Relaxed point defects in Ag2W2O7 (P-1)

Each is one defect in a periodic cell, named by the atoms that it adds and removes. Nearby atoms may have rearranged, and its site needn't be the most stable one. Unless it was free, the lattice is the bulk crystal's, which may come from another functional.

Ag in place of one O atom (Ag17O55W16, charge +1), loosely relaxed in r2SCAN:
88
Lattice="-6.4598 -2.1258 -7.4087 7.2828 4.6308 -7.0811 3.8479 -9.1143 -7.1842" pbc="T T T"
W 3.015 -7.691 -19.703
Ag 3.757 -4.443 -18.393
O 2.471 -7.077 -18.126
O 4.948 -3.514 -16.628
W 6.769 -3.786 -16.507
Ag 3.291 -6.383 -16.221
O 0.665 -5.476 -15.948
O 6.684 -5.601 -15.746
O 2.513 -3.468 -15.559
O 2.52 -8.199 -14.938
O 4.294 -1.388 -14.852
W 4.132 -3.093 -14.686
O -1.751 -10.267 -14.582
O 0.013 -3.405 -14.497
O 4.209 -5.401 -14.426
O 5.998 -3.552 -14.326
W 0.093 -5.722 -14.218
W 1.86 1.177 -14.165
O -0.018 -7.431 -14.088
O 1.778 -0.532 -14.003
W 6.102 -5.787 -13.916
O 1.731 -5.331 -13.375
O 3.476 1.597 -13.324
O 7.768 -5.437 -13.202
O 3.571 -3.298 -12.962
O 9.533 -3.409 -12.932
Ag -0.863 -9.221 -12.816
Ag 0.89 -2.292 -12.761
W -2.577 -5.442 -12.563
Ag 6.953 -2.484 -12.557
O -2.658 -7.179 -12.447
W 3.358 -5.512 -12.435
O -0.683 -5.227 -12.393
O 1.054 1.701 -12.355
O 3.376 -7.234 -12.258
O -0.846 -0.311 -12.344
O 5.308 -5.274 -12.199
O 5.101 -0.31 -12.183
Ag -1.756 -2.177 -11.204
O 0.138 -8.331 -11.051
Ag 4.285 -2.241 -11.055
O -3.128 -4.865 -10.974
O 2.83 -4.907 -10.85
O 1.735 -1.735 -10.804
O 4.537 2.039 -10.801
Ag 0.434 -4.227 -10.692
O 7.817 -1.75 -10.667
Ag 2.115 2.531 -10.561
Ag 6.382 -4.384 -10.422
O 3.658 -8.332 -9.373
O -0.668 -1.325 -9.393
O 1.29 0.641 -9.419
O 5.524 -6.277 -9.312
O 5.378 -1.398 -9.276
W 1.24 -1.088 -9.222
O 7.312 0.576 -9.229
Ag -2.271 -4.109 -9.1
W 7.289 -1.158 -9.071
Ag 3.691 -4.234 -8.941
Ag 5.543 2.553 -8.914
O -4.86 -3.223 -8.816
Ag -0.147 -5.908 -8.669
O 1.092 -3.275 -8.608
O 1.193 -8.29 -8.482
O -3.11 -1.166 -8.411
O 2.918 -1.27 -8.305
O 2.81 -6.128 -7.781
W 2.785 -7.844 -7.603
W -1.47 -0.79 -7.603
O 4.669 0.817 -7.61
W 4.554 -0.894 -7.482
O -1.348 -3.11 -7.279
O 4.657 -3.214 -7.189
O 0.451 -1.181 -7.21
O 6.401 3.625 -7.131
W 0.571 -3.422 -6.846
O 2.127 1.619 -6.659
O 0.46 -5.159 -6.635
O 2.205 -3.06 -6.064
O -1.992 -1.023 -5.856
O 4.05 -1.135 -5.728
Ag 1.423 -0.23 -5.411
W -2.166 -3.211 -5.288
O -0.256 -2.933 -5.073
Ag -1.23 -0.062 -3.96
O 2.291 0.523 -3.541
Ag 0.901 -2.162 -3.302
W 1.702 1.106 -1.965

Ag in place of one O atom (Ag17O55W16, charge +3), loosely relaxed in r2SCAN:
88
Lattice="-6.4598 -2.1258 -7.4087 7.2828 4.6308 -7.0811 3.8479 -9.1143 -7.1842" pbc="T T T"
W 3.012 -7.669 -19.762
Ag 3.757 -4.413 -18.395
O 2.461 -7.039 -18.191
O 5.094 -3.556 -16.596
W 6.851 -4.064 -16.315
Ag 3.3 -6.421 -16.246
O 0.727 -5.463 -15.859
O 6.738 -5.798 -15.769
O 2.556 -3.402 -15.537
O 2.569 -8.225 -14.945
O 4.512 -1.455 -14.889
W 4.166 -3.146 -14.683
O -1.774 -10.193 -14.589
O 0.003 -3.366 -14.486
O 4.233 -5.393 -14.443
O 6.084 -3.659 -14.325
W 1.83 1.212 -14.231
W 0.128 -5.684 -14.143
O 1.786 -0.5 -14.107
O 0.077 -7.389 -13.949
W 6.048 -5.857 -13.802
O 3.453 1.613 -13.394
O 7.758 -5.49 -13.258
O 1.742 -5.192 -13.301
O 9.477 -3.374 -12.988
O 3.681 -3.305 -12.941
Ag -0.816 -9.242 -12.81
Ag 0.873 -2.209 -12.782
W -2.575 -5.432 -12.528
Ag 7.027 -2.516 -12.546
O -2.592 -7.165 -12.353
W 3.328 -5.489 -12.363
O -0.811 -0.284 -12.38
O 1.041 1.743 -12.437
O -0.669 -5.163 -12.296
O 5.059 -0.334 -12.256
O 3.274 -7.211 -12.242
O 5.308 -5.352 -12.14
Ag -1.797 -2.079 -11.266
Ag 4.346 -2.234 -11.057
O 0.139 -8.758 -10.892
O -3.114 -4.834 -10.942
O 2.821 -4.917 -10.773
O 1.745 -1.742 -10.823
O 4.556 1.991 -10.838
Ag 0.369 -4.142 -10.665
O 7.839 -1.786 -10.623
Ag 2.159 2.328 -10.626
Ag 6.49 -4.387 -10.381
O 3.594 -8.202 -9.376
O -0.664 -1.342 -9.418
O 1.306 0.606 -9.382
O 5.522 -6.201 -9.298
O 5.39 -1.437 -9.264
O 7.295 0.566 -9.251
W 5.525 -7.937 -9.183
W 1.25 -1.128 -9.232
Ag -2.485 -3.87 -9.112
W 7.281 -1.162 -9.052
Ag 3.78 -4.178 -8.937
O -4.917 -3.137 -8.892
Ag 5.57 2.508 -8.942
Ag -0.566 -5.835 -8.696
O 1.048 -3.343 -8.671
O 1.052 -7.83 -8.51
O -3.129 -1.132 -8.453
O 2.929 -1.36 -8.318
O 2.945 -5.982 -7.651
W 2.827 -7.689 -7.598
W -1.468 -0.812 -7.634
O 4.603 0.805 -7.642
W 4.536 -0.903 -7.474
O -1.367 -3.137 -7.332
O 0.455 -1.264 -7.226
O 6.366 3.692 -7.201
O 4.698 -3.224 -7.103
W 0.576 -3.469 -6.879
O 0.42 -5.207 -6.727
O 2.063 1.551 -6.597
O 2.211 -3.147 -6.073
O -1.975 -1.052 -5.885
O 4.002 -1.132 -5.727
Ag 1.392 -0.305 -5.403
W -2.186 -3.24 -5.348
O -0.264 -3.003 -5.129
Ag -1.215 -0.083 -3.965
O 2.23 0.622 -3.589
Ag 0.835 -2.183 -3.326

Ag in place of one O atom (Ag17O55W16, charge -1), loosely relaxed in r2SCAN:
88
Lattice="-6.4598 -2.1258 -7.4087 7.2828 4.6308 -7.0811 3.8479 -9.1143 -7.1842" pbc="T T T"
Ag 3.83 -4.487 -18.392
O 2.487 -7.137 -18.085
Ag 5.878 -6.379 -17.809
W 6.731 -3.958 -16.555
O 4.987 -3.362 -16.598
Ag 3.364 -6.371 -16.245
O 0.672 -5.49 -15.954
O 6.814 -5.698 -15.607
O 2.555 -3.469 -15.565
O 2.503 -8.144 -14.882
O 4.328 -1.349 -14.814
W 4.168 -3.058 -14.688
O -1.784 -10.277 -14.569
O 0.035 -3.422 -14.508
O 4.223 -5.424 -14.409
O 6.013 -3.577 -14.335
W 0.084 -5.736 -14.216
W 1.837 1.158 -14.158
O -0.032 -7.447 -14.086
O 1.786 -0.56 -14.035
W 6.085 -5.838 -13.881
O 1.726 -5.327 -13.391
O 3.455 1.592 -13.328
O 7.722 -5.452 -13.067
O 3.585 -3.288 -12.966
O 9.493 -3.463 -12.941
Ag -0.884 -9.198 -12.77
Ag 0.841 -2.248 -12.742
W -2.6 -5.486 -12.608
Ag 7.036 -2.514 -12.592
O -2.693 -7.227 -12.506
W -0.863 1.378 -12.5
W 3.344 -5.491 -12.419
O -0.712 -5.27 -12.429
O 1.036 1.628 -12.366
O -0.87 -0.364 -12.338
O 3.349 -7.213 -12.228
O 5.271 -5.252 -12.153
O 5.113 -0.32 -12.225
Ag -1.753 -2.232 -11.17
Ag 4.316 -2.24 -11.071
O 0.238 -8.273 -11.006
O -3.2 -4.924 -11.03
O 2.771 -4.876 -10.853
O 1.75 -1.636 -10.8
O 4.553 2.009 -10.824
Ag 0.375 -4.127 -10.697
O 7.863 -1.773 -10.67
Ag 6.388 -4.385 -10.419
O 3.642 -8.343 -9.371
O -0.661 -1.207 -9.369
O 1.324 0.722 -9.398
O 5.468 -6.266 -9.282
O 5.407 -1.401 -9.299
Ag -2.154 -4.171 -9.196
W 1.246 -1.012 -9.212
O 7.345 0.547 -9.234
W 7.321 -1.185 -9.074
Ag 3.651 -4.251 -8.943
Ag 5.52 2.57 -8.947
Ag -0.086 -5.965 -8.827
O -4.88 -3.209 -8.808
O 1.108 -3.159 -8.601
O 1.147 -8.313 -8.472
O -3.12 -1.113 -8.383
O 2.939 -1.21 -8.322
O 2.769 -6.16 -7.778
W 2.744 -7.882 -7.616
W -1.464 -0.742 -7.589
O 4.72 0.816 -7.598
W 4.577 -0.897 -7.494
O 4.656 -3.219 -7.25
O -1.364 -3.061 -7.294
O 0.454 -1.126 -7.173
O 6.373 3.59 -7.141
W 0.546 -3.399 -6.87
O 0.406 -5.148 -6.763
O 2.139 1.568 -6.553
O 2.194 -3.082 -6.104
O 4.046 -1.164 -5.763
O -1.996 -1.019 -5.846
W -2.165 -3.217 -5.324
Ag 1.418 -0.27 -5.336
O -0.251 -2.943 -5.075
Ag -1.227 -0.081 -3.953
O 2.305 0.545 -3.497
Ag 0.889 -2.163 -3.294
W 1.687 1.114 -1.925

Ag in place of one O atom (Ag17O55W16, charge +2, atomic moments summing to 0.8 μB), loosely relaxed in r2SCAN:
88
Lattice="-6.4598 -2.1258 -7.4087 7.2828 4.6308 -7.0811 3.8479 -9.1143 -7.1842" pbc="T T T"
W 3.02 -7.689 -19.727
Ag 3.772 -4.446 -18.379
O 2.46 -7.082 -18.152
O 4.973 -3.601 -16.585
W 6.807 -3.911 -16.407
Ag 3.305 -6.411 -16.229
O 0.703 -5.462 -15.896
O 6.7 -5.688 -15.755
O 2.513 -3.414 -15.524
O 2.548 -8.211 -14.938
O 4.423 -1.426 -14.876
W 4.145 -3.124 -14.687
O -1.746 -10.238 -14.576
O -0.004 -3.376 -14.494
O 4.22 -5.399 -14.423
O 6.046 -3.598 -14.323
W 0.12 -5.69 -14.173
W 1.852 1.191 -14.194
O 1.791 -0.52 -14.058
O 0.042 -7.397 -14.01
W 6.083 -5.82 -13.867
O 3.47 1.604 -13.359
O 1.737 -5.243 -13.321
O 7.773 -5.463 -13.233
O 9.528 -3.394 -12.931
O 3.644 -3.304 -12.943
Ag -0.831 -9.222 -12.816
Ag 0.875 -2.254 -12.778
W -2.581 -5.436 -12.551
Ag 7.02 -2.523 -12.548
O -2.616 -7.17 -12.388
W 3.355 -5.496 -12.393
O -0.825 -0.309 -12.373
O 1.055 1.704 -12.388
O 3.326 -7.22 -12.252
O -0.682 -5.175 -12.339
O 5.32 -5.318 -12.168
O 5.076 -0.317 -12.212
Ag -1.788 -2.117 -11.247
Ag 4.344 -2.251 -11.063
O 0.116 -8.479 -10.976
O -3.137 -4.836 -10.97
O 2.846 -4.912 -10.802
O 1.724 -1.727 -10.831
O 4.546 2.029 -10.821
Ag 0.397 -4.187 -10.676
O 7.839 -1.764 -10.642
Ag 2.147 2.439 -10.589
Ag 6.457 -4.395 -10.399
O 3.636 -8.263 -9.365
O -0.67 -1.326 -9.412
O 1.3 0.627 -9.404
O 5.536 -6.237 -9.293
O 5.384 -1.423 -9.276
W 5.542 -7.972 -9.162
W 1.241 -1.105 -9.24
O 7.293 0.578 -9.248
Ag -2.445 -3.924 -9.111
W 7.282 -1.153 -9.064
Ag 3.758 -4.216 -8.934
O -4.881 -3.185 -8.854
Ag 5.55 2.543 -8.925
Ag -0.486 -5.863 -8.686
O 1.055 -3.311 -8.666
O 1.158 -8.114 -8.464
O -3.112 -1.155 -8.43
O 2.921 -1.33 -8.329
O 2.89 -6.057 -7.698
W 2.821 -7.769 -7.579
W -1.463 -0.8 -7.617
O 4.622 0.81 -7.643
W 4.535 -0.899 -7.487
O -1.365 -3.125 -7.315
O 0.456 -1.231 -7.225
O 6.391 3.661 -7.162
O 4.682 -3.219 -7.141
W 0.568 -3.458 -6.888
O 0.413 -5.2 -6.735
O 2.097 1.588 -6.63
O 2.208 -3.14 -6.094
O -1.973 -1.037 -5.867
O 4.003 -1.129 -5.741
Ag 1.406 -0.27 -5.413
W -2.17 -3.221 -5.315
O -0.251 -2.985 -5.118
Ag -1.226 -0.058 -3.956
O 2.259 0.575 -3.565
Ag 0.867 -2.173 -3.326

Ag in place of one W atom (Ag17O56W15, charge -5), loosely relaxed in r2SCAN:
88
Lattice="-6.4598 -2.1258 -7.4087 7.2828 4.6308 -7.0811 3.8479 -9.1143 -7.1842" pbc="T T T"
W 2.944 -7.665 -19.685
Ag 3.717 -4.317 -18.395
O 2.393 -7.058 -18.117
Ag 5.816 -6.453 -17.667
O 4.881 -3.57 -16.57
W 6.78 -3.387 -16.353
O 0.771 -5.277 -16.339
Ag 2.991 -6.235 -16.125
O 6.553 -5.5 -15.758
O 2.478 -3.367 -15.601
O 2.776 -8.272 -14.971
O 0.387 -9.07 -14.892
O 4.242 -1.321 -14.927
W 4.063 -3.032 -14.753
Ag 0.269 -6.744 -14.593
O -1.767 -10.271 -14.514
O 0.024 -3.223 -14.54
O 4.164 -5.321 -14.401
O 5.987 -3.417 -14.353
W 1.835 1.173 -14.051
W 6.064 -5.716 -13.967
O 1.788 -0.532 -13.784
O 1.728 -5.387 -13.306
O 3.437 1.707 -13.268
O 7.758 -5.377 -13.231
O 3.513 -3.215 -13.012
O 9.56 -3.38 -12.888
Ag -0.773 -9.066 -12.829
Ag 0.969 -2.514 -12.656
O -2.395 -7.282 -12.573
W -2.344 -5.5 -12.636
Ag 6.818 -2.249 -12.599
W 3.257 -5.455 -12.436
O 5.324 -5.126 -12.262
O -0.925 -0.285 -12.302
O 5.027 -0.264 -12.254
O 0.995 1.735 -12.252
O 3.405 -7.176 -12.145
O -0.706 -5.172 -12.021
O -3.243 -4.998 -11.111
Ag -1.741 -2.193 -11.143
Ag 4.154 -2.159 -11.051
O 0.04 -8.559 -10.875
O 2.862 -4.751 -10.815
O 7.89 -1.42 -10.844
O 4.636 2.087 -10.8
O 1.785 -1.635 -10.749
Ag 0.391 -4.268 -10.464
Ag 6.247 -4.196 -10.533
O 5.438 -6.25 -9.443
O -0.576 -1.222 -9.373
O 3.672 -8.349 -9.252
O -0.41 -6.284 -9.348
O 5.31 -1.309 -9.314
O 1.407 0.71 -9.318
Ag -2.358 -4.153 -9.178
W 7.219 -1.226 -9.181
O 7.257 0.586 -9.18
W 1.312 -1.022 -9.121
W 5.655 -7.928 -8.993
O -2.862 -1.744 -8.975
Ag 3.755 -4.113 -8.893
Ag 5.723 2.368 -8.867
O -4.947 -3.304 -8.696
O 1.108 -3.251 -8.678
O 1.184 -8.278 -8.377
O 2.944 -1.284 -8.222
O 2.852 -6.092 -7.758
W -1.656 -0.802 -7.7
W 2.795 -7.805 -7.579
O 4.563 0.808 -7.556
W 4.642 -0.924 -7.375
O -1.375 -3.025 -7.296
O 0.48 -1.243 -7.183
O 4.603 -3.123 -7.109
O 6.381 3.615 -7.053
W 0.605 -3.432 -6.897
O 0.328 -5.147 -6.825
O 2.077 1.691 -6.623
O 2.202 -3.234 -6.097
O -1.9 -1.033 -5.845
O 4.054 -1.115 -5.635
Ag 1.386 -0.257 -5.402
W -2.122 -3.147 -5.313
O -0.241 -3.024 -5.076
Ag -1.075 -0.11 -3.919
O 2.02 0.519 -3.472
Ag 1.029 -2.28 -3.314

W in place of one O atom (Ag16O55W17, charge +2), loosely relaxed in r2SCAN:
88
Lattice="-6.4598 -2.1258 -7.4087 7.2828 4.6308 -7.0811 3.8479 -9.1143 -7.1842" pbc="T T T"
W 2.993 -7.679 -19.693
Ag 3.8 -4.392 -18.302
O 2.543 -7.091 -18.087
O 4.847 -3.551 -16.435
W 6.737 -3.604 -16.297
Ag 3.305 -6.358 -16.134
O 0.721 -5.437 -15.797
O 6.589 -5.524 -15.667
O 2.445 -3.395 -15.398
O 2.579 -8.29 -14.935
O 4.265 -1.38 -14.758
O -1.689 -10.264 -14.583
W 4.085 -3.077 -14.57
O -0.053 -3.316 -14.473
O 4.166 -5.366 -14.281
O 6.003 -3.481 -14.243
W 1.925 1.18 -14.152
W 0.138 -5.63 -14.056
O 1.737 -0.524 -14.063
O 0.1 -7.34 -13.883
W 6.046 -5.755 -13.873
O 3.549 1.516 -13.377
O 1.722 -5.16 -13.152
O 7.722 -5.366 -13.113
O 9.595 -3.349 -12.883
Ag -0.858 -9.158 -12.829
O 3.576 -3.32 -12.801
Ag 0.829 -2.211 -12.765
W -2.653 -5.442 -12.664
Ag 6.975 -2.433 -12.488
O -2.621 -7.174 -12.434
O -0.873 -0.301 -12.374
O 1.058 1.682 -12.395
O 3.289 -7.23 -12.318
O -0.782 -5.074 -12.345
O 5.186 -0.434 -12.317
W 3.321 -5.511 -12.201
O 5.232 -5.295 -12.057
Ag -1.925 -2.093 -11.31
O -3.268 -4.804 -11.104
Ag 4.358 -2.183 -11.083
O 1.768 -1.431 -10.948
O 4.726 1.902 -10.889
O -0.045 -8.769 -10.812
Ag 2.278 2.554 -10.667
O 7.885 -1.813 -10.578
O 2.62 -5.286 -10.509
Ag 0.219 -3.649 -10.369
Ag 6.468 -4.394 -10.322
O -0.617 -1.197 -9.547
O 3.628 -8.36 -9.382
O -0.26 -6.332 -9.38
O 1.321 0.867 -9.383
O 5.523 -6.314 -9.315
O 5.397 -1.441 -9.284
W 1.281 -0.867 -9.339
O 7.295 0.568 -9.271
Ag -2.364 -4.244 -9.194
Ag 3.82 -4.02 -9.018
W 7.302 -1.158 -9.029
Ag 5.601 2.534 -8.956
O -4.913 -3.213 -8.845
W 1.244 -5.426 -8.66
O 2.924 -1.29 -8.479
O -3.091 -1.198 -8.493
O 1.189 -8.175 -8.359
O 2.892 -6.135 -7.894
W -1.452 -0.88 -7.716
O 4.589 0.845 -7.688
W 2.86 -7.958 -7.529
O -1.321 -3.205 -7.484
W 4.523 -0.865 -7.533
O 0.536 -1.38 -7.429
W 0.612 -3.524 -7.271
O 4.717 -3.193 -7.176
O 6.376 3.712 -7.16
O 0.572 -5.421 -6.865
O 2.103 1.651 -6.587
O 2.247 -3.227 -6.374
O -1.83 -1.15 -5.937
O 3.876 -1.107 -5.842
Ag 1.394 -0.342 -5.537
W -1.992 -3.332 -5.386
O -0.129 -3.184 -5.28
Ag -1.18 -0.15 -4.013
O 2.212 0.516 -3.623
Ag 0.858 -2.247 -3.421
W 1.677 1.063 -2.024

W in place of one O atom (Ag16O55W17, charge +4), loosely relaxed in r2SCAN:
88
Lattice="-6.4598 -2.1258 -7.4087 7.2828 4.6308 -7.0811 3.8479 -9.1143 -7.1842" pbc="T T T"
W 2.991 -7.679 -19.682
Ag 3.753 -4.364 -18.333
O 2.552 -7.09 -18.075
O 4.856 -3.538 -16.467
W 6.682 -3.706 -16.288
Ag 3.309 -6.352 -16.106
O 0.774 -5.436 -15.787
O 6.603 -5.525 -15.636
O 2.458 -3.375 -15.388
O 2.616 -8.277 -14.88
O 4.273 -1.363 -14.782
O -1.735 -10.201 -14.593
O -0.055 -3.326 -14.462
W 4.076 -3.049 -14.533
O 4.167 -5.337 -14.261
O 5.993 -3.468 -14.253
W 1.914 1.172 -14.16
W 0.166 -5.625 -14.072
O 1.738 -0.529 -14.093
O 0.148 -7.333 -13.886
W 6.025 -5.742 -13.802
O 3.537 1.516 -13.367
O 7.714 -5.347 -13.099
O 1.715 -5.114 -13.117
Ag -0.877 -9.102 -12.855
O 9.597 -3.351 -12.908
O 3.573 -3.269 -12.773
Ag 0.818 -2.206 -12.762
W -2.594 -5.443 -12.642
O -2.625 -7.186 -12.473
Ag 6.975 -2.368 -12.509
O -0.885 -0.297 -12.37
O 1.05 1.675 -12.417
O 3.259 -7.195 -12.291
O -0.784 -5.111 -12.318
O 5.151 -0.46 -12.334
W 3.299 -5.484 -12.177
O 5.223 -5.271 -12.028
Ag -1.901 -2.096 -11.335
O -3.322 -4.842 -11.129
Ag 4.37 -2.228 -11.018
O 1.702 -1.367 -10.945
O 4.764 1.853 -10.892
O -0.101 -8.868 -10.802
Ag 2.301 2.539 -10.719
O 7.872 -1.805 -10.571
O 2.6 -5.266 -10.468
Ag 6.615 -4.399 -10.368
Ag 0.32 -3.517 -10.245
O -0.265 -6.369 -9.463
O -0.619 -1.169 -9.511
O 3.637 -8.352 -9.398
O 1.34 0.931 -9.36
O 5.518 -6.286 -9.328
O 5.406 -1.449 -9.27
W 1.285 -0.803 -9.32
O 7.289 0.578 -9.27
Ag -2.406 -4.205 -9.208
Ag 4.115 -4.283 -9.022
W 7.31 -1.145 -9.017
Ag 5.589 2.496 -8.952
W 1.19 -5.511 -8.753
O -4.896 -3.173 -8.834
O 2.918 -1.301 -8.501
O 1.185 -8.194 -8.376
O -3.112 -1.144 -8.449
O 2.803 -6.118 -7.945
W -1.459 -0.861 -7.693
O 4.569 0.817 -7.663
W 2.844 -7.993 -7.553
O -1.324 -3.176 -7.506
W 4.514 -0.893 -7.54
O 0.549 -1.376 -7.402
W 0.6 -3.464 -7.192
O 4.74 -3.218 -7.182
O 6.368 3.72 -7.184
O 0.379 -5.41 -7.027
O 2.248 -3.311 -6.485
O 2.089 1.667 -6.542
O -1.782 -1.181 -5.906
O 3.844 -1.175 -5.85
Ag 1.414 -0.327 -5.512
W -2.027 -3.366 -5.406
O -0.106 -3.284 -5.319
Ag -1.142 -0.168 -4.019
O 2.255 0.538 -3.614
Ag 0.833 -2.254 -3.409
W 1.689 1.085 -2.031

W in place of one O atom (Ag16O55W17, charge +6), relaxed in r2SCAN:
88
Lattice="-6.4598 -2.1258 -7.4087 7.2828 4.6308 -7.0811 3.8479 -9.1143 -7.1842" pbc="T T T"
W 2.982 -7.701 -19.652
Ag 3.718 -4.332 -18.319
O 2.482 -7.116 -18.065
O 4.916 -3.504 -16.498
W 6.722 -3.828 -16.313
Ag 3.28 -6.389 -16.125
O 0.809 -5.443 -15.843
O 6.549 -5.608 -15.667
O 2.49 -3.349 -15.466
O 8.45 -3.671 -15.444
O 2.734 -8.32 -14.833
O 4.313 -1.325 -14.779
O -1.8 -10.156 -14.56
W 4.101 -3.012 -14.592
O -0.061 -3.348 -14.519
O 4.148 -5.383 -14.277
O 6.003 -3.499 -14.276
W 0.156 -5.656 -14.152
W 1.826 1.186 -14.185
O 1.741 -0.519 -14.147
O 0.183 -7.359 -13.94
W 6.057 -5.78 -13.793
O 3.427 1.589 -13.3
O 7.739 -5.405 -13.151
O 1.736 -5.119 -13.214
O 9.527 -3.349 -12.887
Ag 0.803 -2.171 -12.861
Ag -0.917 -9.055 -12.837
O 3.599 -3.262 -12.835
Ag 6.976 -2.377 -12.589
W -2.502 -5.435 -12.543
O -2.523 -7.178 -12.382
W 3.336 -5.505 -12.394
W 5.046 1.375 -12.421
O 1.016 1.673 -12.397
O 3.287 -7.212 -12.348
O -0.669 -5.089 -12.329
O -0.878 -0.32 -12.34
O 5.169 -0.35 -12.292
O 5.245 -5.284 -12.066
Ag -1.973 -2.032 -11.336
Ag 4.398 -2.224 -11.092
O -3.172 -4.817 -11.012
O 1.676 -1.447 -10.976
O -0.044 -8.961 -10.824
O 4.582 1.908 -10.807
O 7.833 -1.751 -10.656
Ag 2.144 2.524 -10.664
O 2.531 -5.276 -10.574
Ag 0.135 -3.661 -10.61
Ag 6.603 -4.388 -10.409
O -0.107 -6.463 -9.676
O 3.625 -8.319 -9.376
O -0.608 -1.299 -9.382
O 5.446 -6.197 -9.295
O 5.401 -1.501 -9.305
W 1.302 -0.934 -9.339
O 7.237 0.583 -9.27
O 1.362 0.792 -9.346
W 5.495 -7.937 -9.162
W 1.316 -5.537 -9.152
Ag -2.286 -4.167 -9.101
Ag 4.127 -4.23 -9.071
W 7.305 -1.143 -9.065
Ag 5.575 2.448 -8.913
O -4.853 -3.093 -8.794
O 2.911 -1.478 -8.511
O -3.157 -1.021 -8.343
O 2.723 -6.117 -7.983
O 4.49 0.747 -7.719
W 4.502 -0.957 -7.565
W -1.486 -0.877 -7.647
W 2.794 -7.953 -7.519
O 0.526 -4.999 -7.461
O -1.342 -3.116 -7.337
O 0.612 -1.47 -7.299
O 6.359 3.72 -7.177
O 4.738 -3.267 -7.149
W 0.538 -3.3 -6.713
O 2.089 1.634 -6.53
O 2.259 -3.309 -6.192
O -1.754 -1.172 -5.816
O 3.875 -1.213 -5.849
Ag 1.504 -0.302 -5.426
O -0.142 -3.217 -5.045
Ag -1.094 -0.162 -3.964
O 2.273 0.636 -3.536
Ag 0.976 -2.231 -3.212

W in place of one O atom (Ag16O55W17, charge +8), loosely relaxed in r2SCAN:
88
Lattice="-6.4598 -2.1258 -7.4087 7.2828 4.6308 -7.0811 3.8479 -9.1143 -7.1842" pbc="T T T"
W 3.008 -7.677 -19.591
Ag 3.669 -4.33 -18.274
O 2.474 -7.007 -18.057
Ag 5.877 -6.571 -17.717
O 4.913 -3.34 -16.493
W 6.705 -3.705 -16.333
Ag 3.284 -6.252 -16.196
O 0.797 -5.539 -15.849
O 6.515 -5.513 -15.772
O 2.471 -3.361 -15.466
O 8.413 -3.756 -15.413
O 2.699 -8.13 -14.938
O -1.823 -10.147 -14.556
W 4.076 -2.994 -14.578
O 4.297 -1.302 -14.641
O -0.107 -3.505 -14.494
O 4.148 -5.407 -14.341
W 0.114 -5.827 -14.183
O 5.981 -3.507 -14.246
O 1.888 -0.424 -14.082
W 1.972 1.283 -14.118
O 0.153 -7.529 -14.007
W 6.126 -5.75 -13.855
Ag 0.371 -1.756 -13.251
O 7.824 -5.503 -13.197
O 1.712 -5.283 -13.244
O 9.501 -3.358 -12.881
Ag -0.933 -9.169 -12.761
O 3.569 -3.344 -12.84
W -2.545 -5.613 -12.491
W 3.387 -5.543 -12.542
Ag 6.946 -2.454 -12.546
O 1.049 1.713 -12.388
O -2.51 -7.348 -12.325
O 3.376 -7.242 -12.321
O -0.675 -5.328 -12.308
O 5.317 -5.323 -12.151
W 5.119 1.463 -12.237
O -0.864 -0.281 -12.104
O 5.164 -0.231 -11.938
Ag 0.359 -3.73 -11.432
Ag -1.997 -2.188 -11.269
Ag 4.358 -2.221 -11.149
O 0.012 -8.654 -10.858
O -3.104 -4.989 -10.928
O 1.546 -1.997 -10.942
O 4.496 2.166 -10.753
O 2.597 -5.149 -10.65
O 7.767 -1.784 -10.647
Ag 6.614 -4.44 -10.453
O 1.448 0.477 -9.672
O 3.568 -8.249 -9.367
W 1.29 -1.199 -9.386
O 0.038 -6.316 -9.339
O 5.354 -6.137 -9.33
O 5.352 -1.635 -9.263
W 5.44 -7.868 -9.159
W 1.52 -5.328 -9.176
Ag 4.209 -4.124 -9.156
O -0.632 -1.439 -9.244
O 7.141 0.508 -9.198
Ag -2.235 -4.249 -9.023
W 7.257 -1.222 -9.035
O -4.838 -3.024 -8.778
Ag 5.542 2.301 -8.8
O 1.072 -3.726 -8.485
O 2.87 -1.631 -8.477
O -3.179 -0.898 -8.388
O 2.457 -6.15 -7.911
W -1.531 -0.675 -7.706
O 4.452 0.594 -7.648
W 2.743 -8.16 -7.511
W 4.458 -1.116 -7.512
O 0.609 -1.26 -7.15
O 6.397 3.667 -7.156
O -1.101 -3.579 -7.11
O 4.692 -3.425 -7.103
O 2.093 1.666 -6.715
W 0.555 -2.996 -6.557
O -3.697 -2.988 -6.226
O 2.154 -3.637 -6.055
O -1.789 -1.138 -5.95
O 3.809 -1.404 -5.805
Ag 1.496 -0.096 -5.371
O -0.146 -2.883 -4.865
Ag -1.243 -0.093 -3.966
O 2.276 0.688 -3.503
Ag 1.021 -2.256 -3.032
